Relaxed crystal structures

MoRh2Zn (P4/mmm), relaxed in r2SCAN:
{"group": "P4/mmm", "cell": {"a": 2.808, "c": 7.069}, "sites": [["Mo", "1a", 0, 0, 0], ["Rh", "2h", 0.5, 0.5, 0.2568], ["Zn", "1b", 0, 0, 0.5]]}

NbRu2Zn (Fm-3m), relaxed in r2SCAN:
{"group": "Fm-3m", "cell": {"a": 6.145}, "sites": [["Nb", "4a", 0, 0, 0], ["Zn", "4b", 0.5, 0.5, 0.5], ["Ru", "8c", 0.25, 0.25, 0.25]]}

RhBe2Zn (Fm-3m), relaxed in r2SCAN:
{"group": "Fm-3m", "cell": {"a": 5.541}, "sites": [["Rh", "4a", 0, 0, 0], ["Zn", "4b", 0.5, 0.5, 0.5], ["Be", "8c", 0.25, 0.25, 0.25]]}

Ti2ZnAl (P4/mmm), relaxed in PBEsol:
{"group": "P4/mmm", "cell": {"a": 3.908, "c": 3.995}, "sites": [["Al", "1a", 0, 0, 0], ["Zn", "1c", 0.5, 0.5, 0], ["Ti", "2e", 0, 0.5, 0.5]]}

NbZnAl2 (I-4m2), relaxed in r2SCAN:
{"group": "I-4m2", "cell": {"a": 3.765, "c": 8.807}, "sites": [["Nb", "2a", 0, 0, 0], ["Al", "2b", 0, 0, 0.5], ["Al", "2c", 0, 0.5, 0.25], ["Zn", "2d", 0, 0.5, 0.75]]}

NbZnAl2 (I4/mmm), relaxed in r2SCAN:
{"group": "I4/mmm", "cell": {"a": 3.843, "c": 16.683}, "sites": [["Nb", "4e", 0, 0, 0.1208], ["Al", "4e", 0, 0, 0.3786], ["Zn", "4c", 0, 0.5, 0], ["Al", "4d", 0, 0.5, 0.25]]}

Ru2ZnB (Amm2), relaxed in r2SCAN:
{"group": "Amm2", "cell": {"a": 2.985, "b": 2.838, "c": 11.088}, "sites": [["Zn", "2b", 0.5, 0, 0], ["B", "2b", 0.5, 0, 0.2242], ["Ru", "2a", 0, 0, 0.3587], ["Ru", "2a", 0, 0, 0.6501]]}

LiZnAl2 (P4/mmm), relaxed in PBEsol:
{"group": "P4/mmm", "cell": {"a": 3.936, "c": 3.924}, "sites": [["Li", "1a", 0, 0, 0], ["Zn", "1c", 0.5, 0.5, 0], ["Al", "2e", 0, 0.5, 0.5]]}

ScZnAl2 (P4/mmm), relaxed in PBEsol:
{"group": "P4/mmm", "cell": {"a": 4.051, "c": 4.023}, "sites": [["Sc", "1a", 0, 0, 0], ["Zn", "1c", 0.5, 0.5, 0], ["Al", "2e", 0, 0.5, 0.5]]}

MoZnAl2 (I4/mmm), relaxed in r2SCAN:
{"group": "I4/mmm", "cell": {"a": 3.743, "c": 16.561}, "sites": [["Mo", "4e", 0, 0, 0.127], ["Al", "4e", 0, 0, 0.3828], ["Zn", "4c", 0, 0.5, 0], ["Al", "4d", 0, 0.5, 0.25]]}
